Relaxed crystal structures

Ni5RhIn3Sn3 (Pmm2), relaxed in r2SCAN:
{"group": "Pmm2", "cell": {"a": 4.387, "b": 5.226, "c": 9.128}, "sites": [["Ni", "1a", 0, 0, 0], ["Ni", "2g", 0, 0.2473, 0.2437], ["Ni", "2g", 0, 0.2486, 0.7564], ["Rh", "1b", 0, 0.5, 0.5017], ["In", "1c", 0.5, 0, 0.1644], ["In", "1c", 0.5, 0, 0.8376], ["In", "1d", 0.5, 0.5, 0.3245], ["Sn", "1a", 0, 0, 0.4972], ["Sn", "1b", 0, 0.5, 0.002], ["Sn", "1d", 0.5, 0.5, 0.6729]]}

RhIn (P6/mmm), relaxed in r2SCAN:
{"group": "P6/mmm", "cell": {"a": 5.576, "c": 4.367}, "sites": [["Rh", "3f", 0.5, 0, 0], ["In", "1a", 0, 0, 0], ["In", "2d", "1/3", "2/3", 0.5]]}

RhIn4 (Amm2), relaxed in r2SCAN:
{"group": "Amm2", "cell": {"a": 7.065, "b": 9.906, "c": 9.888}, "sites": [["Rh", "2a", 0, 0, 0.344], ["Rh", "4e", 0.5, 0.3471, 0.4987], ["In", "4d", 0, 0.2549, 0.2377], ["In", "4e", 0.5, 0.2714, 0.2409], ["In", "4c", 0.2598, 0, 0.1518], ["In", "4c", 0.231, 0, 0.8442], ["In", "8f", 0.2349, 0.1518, 0.4998]]}

RhIn6 (Pmn21), relaxed in r2SCAN:
{"group": "Pmn2_1", "cell": {"a": 6.904, "b": 6.966, "c": 7.043}, "sites": [["Rh", "2a", 0, 0.0996, 0.346], ["In", "2a", 0, 0.2651, 0.9961], ["In", "2a", 0, 0.7166, 0.4614], ["In", "4b", 0.2719, 0.9073, 0.1568], ["In", "4b", 0.2297, 0.6086, 0.847]]}

RhIn6 (Pmn21), relaxed in PBEsol:
{"group": "Pmn2_1", "cell": {"a": 6.869, "b": 6.896, "c": 6.997}, "sites": [["Rh", "2a", 0, 0.1011, 0.346], ["In", "2a", 0, 0.2632, 0.9936], ["In", "2a", 0, 0.7181, 0.4645], ["In", "4b", 0.2698, 0.9064, 0.1549], ["In", "4b", 0.2305, 0.606, 0.8439]]}

Rh2In11 (Pm), relaxed in r2SCAN:
{"group": "Pm", "cell": {"a": 7.025, "b": 6.696, "c": 6.958, "beta": 88.14}, "sites": [["Rh", "1a", 0.105, 0, 0.344], ["Rh", "1b", 0.8705, 0.5, 0.872], ["In", "1a", 0.2074, 0, 0.97], ["In", "1b", 0.6631, 0.5, 0.54], ["In", "1b", 0.2359, 0.5, 0.9813], ["In", "2c", 0.8601, 0.2599, 0.2003], ["In", "2c", 0.0302, 0.2347, 0.6382], ["In", "2c", 0.5804, 0.2261, 0.8856], ["In", "2c", 0.3993, 0.2445, 0.3383]]}

Rh3In11 (Pm), relaxed in r2SCAN:
{"group": "Pm", "cell": {"a": 6.921, "b": 6.814, "c": 7.119, "beta": 91.29}, "sites": [["Rh", "1a", 0.335, 0, 0.36], ["Rh", "1b", 0.852, 0.5, 0.1377], ["Rh", "1b", 0.1448, 0.5, 0.8325], ["In", "1a", 0.9738, 0, 0.4818], ["In", "1b", 0.5153, 0.5, 0.9479], ["In", "1b", 0.958, 0.5, 0.4994], ["In", "2c", 0.1647, 0.2486, 0.1293], ["In", "2c", 0.8316, 0.224, 0.8332], ["In", "2c", 0.6356, 0.2246, 0.2898], ["In", "2c", 0.3626, 0.242, 0.6439]]}

Rh2In11 (Pm), relaxed in r2SCAN:
{"group": "Pm", "cell": {"a": 6.942, "b": 6.846, "c": 7.021, "beta": 88.96}, "sites": [["Rh", "1a", 0.09, 0, 0.355], ["Rh", "1b", 0.8983, 0.5, 0.8429], ["In", "1a", 0.7081, 0, 0.4589], ["In", "1b", 0.6349, 0.5, 0.5382], ["In", "1b", 0.2947, 0.5, 0.9186], ["In", "2c", 0.9421, 0.2501, 0.1231], ["In", "2c", 0.0794, 0.2495, 0.6256], ["In", "2c", 0.6038, 0.2112, 0.8667], ["In", "2c", 0.3944, 0.2371, 0.2716]]}
